Relaxed crystal structures

U3Fe4Ge4 (Immm), relaxed in PBE:
{"group": "Immm", "cell": {"a": 13.728, "b": 6.517, "c": 4.086}, "sites": [["U", "2d", 0.5, 0, 0.5], ["U", "4e", 0.1368, 0, 0], ["Fe", "8n", 0.3233, 0.2048, 0], ["Ge", "4f", 0.2083, 0.5, 0], ["Ge", "4h", 0, 0.1952, 0.5]]}

Fe2Ga5Ge (Pnnm), relaxed in r2SCAN:
{"group": "Pnnm", "cell": {"a": 6.064, "b": 6.216, "c": 6.625}, "sites": [["Fe", "4g", 0.3355, 0.3445, 0], ["Ge", "2c", 0, 0.5, 0], ["Ga", "2d", 0, 0.5, 0.5], ["Ga", "8h", 0.1496, 0.1567, 0.2619]]}

Th6FeGe3 (Immm), relaxed in r2SCAN:
{"group": "Immm", "cell": {"a": 11.202, "b": 11.188, "c": 8.413}, "sites": [["Th", "8n", 0.2499, 0.2458, 0], ["Th", "8m", 0.3223, 0, 0.2453], ["Th", "8l", 0, 0.1678, 0.2441], ["Fe", "4e", 0.1104, 0, 0], ["Ge", "4f", 0.3732, 0.5, 0], ["Ge", "4g", 0, 0.3799, 0], ["Ge", "4h", 0, 0.3746, 0.5]]}

U2Mn3FeGe4 (C2/m), relaxed in r2SCAN:
{"group": "C2/m", "cell": {"a": 11.567, "b": 11.573, "c": 6.128, "beta": 118.04}, "sites": [["U", "2c", 0, 0, 0.5], ["U", "2d", 0, 0.5, 0.5], ["U", "4f", 0.25, 0.25, 0.5], ["Fe", "4g", 0, 0.1203, 0], ["Mn", "4g", 0, 0.3724, 0], ["Mn", "8j", 0.2464, 0.1254, 0.0063], ["Ge", "4i", 0.189, 0, 0.2769], ["Ge", "4i", 0.6934, 0, 0.2665], ["Ge", "8j", 0.4448, 0.2515, 0.2713]]}

La3FeGe5 (C2/m), relaxed in r2SCAN:
{"group": "C2/m", "cell": {"a": 14.907, "b": 8.743, "c": 7.405, "beta": 119.43}, "sites": [["La", "4e", 0.25, 0.25, 0], ["La", "8j", 0.918, 0.2527, 0.6698], ["Fe", "4i", 0.0759, 0, -0.0006], ["Ge", "4i", 0.4125, 0, 0.3368], ["Ge", "4i", 0.7641, 0, 0.6902], ["Ge", "4i", 0.2418, 0, 0.6546], ["Ge", "4i", 0.588, 0, 0.0048], ["Ge", "4i", 0.921, 0, 0.3198]]}

U3Mn2FeGe3 (Imm2), relaxed in r2SCAN:
{"group": "Imm2", "cell": {"a": 8.747, "b": 11.871, "c": 6.793}, "sites": [["U", "4c", 0.248, 0, 0.58], ["U", "8e", 0.2577, 0.2774, 0.7169], ["Mn", "2a", 0, 0, 0.2415], ["Mn", "2b", 0, 0.5, 0.719], ["Mn", "4d", 0, 0.3826, 0.3797], ["Fe", "4d", 0, 0.1138, 0.8878], ["Ge", "4d", 0, 0.3366, -0.0103], ["Ge", "4d", 0, 0.1673, 0.5093], ["Ge", "4c", 0.2463, 0, 0.0116]]}

Mg5FeGe3 (C2/m), relaxed in r2SCAN:
{"group": "C2/m", "cell": {"a": 6.268, "b": 18.797, "c": 6.275, "beta": 89.43}, "sites": [["Fe", "4g", 0, 0.0733, 0], ["Mg", "4g", 0, 0.2479, 0], ["Mg", "4g", 0, 0.4155, 0], ["Mg", "4h", 0, 0.0844, 0.5], ["Mg", "4h", 0, 0.2512, 0.5], ["Mg", "4h", 0, 0.4176, 0.5], ["Ge", "4i", 0.2403, 0, 0.2408], ["Ge", "8j", 0.2569, 0.3362, 0.2431]]}

U2Mn3FeGe4 (P4/nmm), relaxed in r2SCAN:
{"group": "P4/nmm", "origin": 1, "cell": {"a": 4.041, "c": 22.103}, "sites": [["Fe", "2a", 0, 0, 0], ["Mn", "2b", 0, 0, 0.5], ["Mn", "4f", 0, 0, 0.2489], ["U", "2c", 0, 0.5, 0.8765], ["U", "2c", 0, 0.5, 0.3749], ["Ge", "2c", 0, 0.5, 0.0637], ["Ge", "2c", 0, 0.5, 0.1798], ["Ge", "2c", 0, 0.5, 0.6836], ["Ge", "2c", 0, 0.5, 0.5676]]}

U2Mn3FeGe4 (C2), relaxed in r2SCAN:
{"group": "C2", "cell": {"a": 5.777, "b": 10.795, "c": 5.777, "beta": 94.26}, "sites": [["U", "4c", 0.2468, 0, 0.7502], ["Mn", "2a", 0, 0.2566, 0], ["Mn", "2a", 0, 0.7389, 0], ["Mn", "2b", 0, 0.757, 0.5], ["Fe", "2b", 0, 0.2309, 0.5], ["Ge", "4c", 0.2435, 0.3777, 0.7435], ["Ge", "4c", 0.2492, 0.1141, 0.2537]]}
